Relaxed crystal structures

Ca8AuB5N10 (P4/mmm), relaxed in r2SCAN:
{"group": "P4/mmm", "cell": {"a": 7.293, "c": 6.793}, "sites": [["Ca", "8r", 0.2657, 0.2657, 0.2516], ["Au", "1b", 0, 0, 0.5], ["B", "2f", 0, 0.5, 0], ["B", "2e", 0, 0.5, 0.5], ["B", "1c", 0.5, 0.5, 0], ["N", "4l", 0.3162, 0, 0], ["N", "4o", 0.1825, 0.5, 0.5], ["N", "2h", 0.5, 0.5, 0.1945]]}

Ca9B6N11 (P4mm), no spin, relaxed in r2SCAN:
{"group": "P4mm", "cell": {"a": 7.278, "c": 7.104}, "sites": [["Ca", "1a", 0, 0, 0], ["Ca", "4d", 0.2555, 0.2555, 0.2644], ["Ca", "4d", 0.2661, 0.2661, 0.7486], ["B", "1a", 0, 0, 0.5027], ["B", "2c", 0.5, 0, 0.0085], ["B", "2c", 0.5, 0, 0.5041], ["B", "1b", 0.5, 0.5, 0.0391], ["N", "1a", 0, 0, 0.3167], ["N", "1a", 0, 0, 0.6877], ["N", "4e", 0.3174, 0, 0.006], ["N", "4f", 0.1837, 0.5, 0.5033], ["N", "1b", 0.5, 0.5, 0.8516]]}

Ca4Be3Au2N4 (Amm2), relaxed in r2SCAN:
{"group": "Amm2", "cell": {"a": 6.835, "b": 7.93, "c": 7.701}, "sites": [["Ca", "8f", 0.2145, 0.2234, 0.25], ["Au", "2b", 0.5, 0, -0.0409], ["Au", "2b", 0.5, 0, 0.5479], ["Be", "4d", 0, 0.1175, -0.017], ["Be", "2a", 0, 0, 0.5856], ["N", "2a", 0, 0, 0.1543], ["N", "2a", 0, 0, 0.8047], ["N", "4d", 0, 0.3128, 0.9983]]}

CaBe2N2 (P21/c), relaxed in HSEsol:
{"group": "P2_1/c", "cell": {"a": 3.679, "b": 5.172, "c": 5.684, "beta": 98.84}, "sites": [["Ca", "2a", 0, 0, 0], ["Be", "4e", 0.4588, 0.1145, 0.6344], ["N", "4e", 0.4143, 0.1918, 0.3492]]}

CaBe2N2 (I4/mcm), no spin, relaxed in r2SCAN:
{"group": "I4/mcm", "cell": {"a": 5.521, "c": 20.993}, "sites": [["Ca", "4a", 0, 0, 0.25], ["Ca", "8f", 0, 0, 0.0843], ["Be", "8h", 0.1263, 0.6263, 0], ["N", "8h", 0.3303, 0.8303, 0], ["Be", "16l", 0.1261, 0.6261, 0.169], ["N", "16l", 0.3304, 0.8304, 0.1688]]}

CaBe2N2 (I4/mcm), relaxed in r2SCAN:
{"group": "I4/mcm", "cell": {"a": 5.521, "c": 20.992}, "sites": [["Ca", "4a", 0, 0, 0.25], ["Ca", "8f", 0, 0, 0.0842], ["Be", "8h", 0.1263, 0.6263, 0], ["N", "8h", 0.3303, 0.8303, 0], ["Be", "16l", 0.1261, 0.6261, 0.169], ["N", "16l", 0.3304, 0.8304, 0.1687]]}

CaBe2N2 (I4/mcm), relaxed in r2SCANh:
{"group": "I4/mcm", "cell": {"a": 5.511, "c": 20.973}, "sites": [["Ca", "4a", 0, 0, 0.25], ["Ca", "8f", 0, 0, 0.0843], ["Be", "8h", 0.1263, 0.6263, 0], ["N", "8h", 0.3303, 0.8303, 0], ["Be", "16l", 0.1261, 0.6261, 0.169], ["N", "16l", 0.3304, 0.8304, 0.1687]]}
